Tetragonal RePt8 from first principles

This crystal was built from WPt8 (I4/mmm; itself a constructed crystal) by replacing W by Re.

The geometry is from r2SCAN (our DFT code, 500 eV cutoff) under symmetry constraints. Values from the hybrid HSE06 (our DFT code), PBEsol (our DFT code) and r2SCAN+SOC (our DFT code) follow a separate relaxation.

Computing times, on virtual CPUs of a shared AMD EPYC server
Method | k-points | One run
r2SCAN (our DFT code) | 8×8×8 | 65 s on 1 CPU
r2SCAN (VASP) | 8×8×8 | not given
PBEsol (our DFT code) | 8×8×8 | 45 s on 1 CPU
r2SCAN+SOC (our DFT code) | 8×8×8 | 99 s on 2 CPUs
HSE06 (our DFT code) | 8×8×8 | 44 s on 12 CPUs
One run is the wall time to compute the 9-atom cell from scratch, at fixed geometry with those k-points, plus any analysis of its bands, orbitals and charges, which differs between methods.

HSE06 tends to make a metal's bands too wide and its moments too large, so a GGA is often nearer to measurement. The density of states is a broadened average over interpolated bands, and can be 20% or more from the value at the Fermi level itself.

The crystal is tetragonal (I4/mmm). Its primitive cell in extended XYZ format, in Å:
9
Lattice="-4.1841 4.1841 1.9531 4.1841 -4.1841 1.9531 4.1841 4.1841 -1.9531" pbc="T T T"
Re 0 0 0
Pt 2.839 2.839 0
Pt 1.345 1.345 1.953
Pt 1.345 -1.345 1.953
Pt -1.345 1.345 1.953
Pt 2.749 0 0
Pt 5.619 0 0
Pt 0 2.749 0
Pt 0 5.619 0

Property | r2SCAN | HSE06 | PBEsol | r2SCAN+SOC
Formation energy (eV/atom) | −0.051 | −0.074 | −0.059 | −0.033
Volume per atom (Å³) | 15.20 | 15.04 | 14.96 | 15.19
Bulk modulus (GPa) | n/a | n/a | 298 | n/a
Density of states at E_F (states/eV per atom) | 1.20 | 0.80 | 1.25 | 1.10
Shear modulus (GPa) | n/a | n/a | 94 | n/a
Debye temperature from elasticity (K) | n/a | n/a | 284 | n/a
Highest phonon at Γ (cm⁻¹) | 174 | 182 | 178 | n/a

It has no band gap in r2SCAN, and the states at the Fermi level are mainly Pt d. It has none in HSE06 either. The tight-binding model GFN1-xTB disagrees on the volume per atom, giving 17.27 Å³.

At 0 K, r2SCAN finds no imaginary vibration at the zone centre.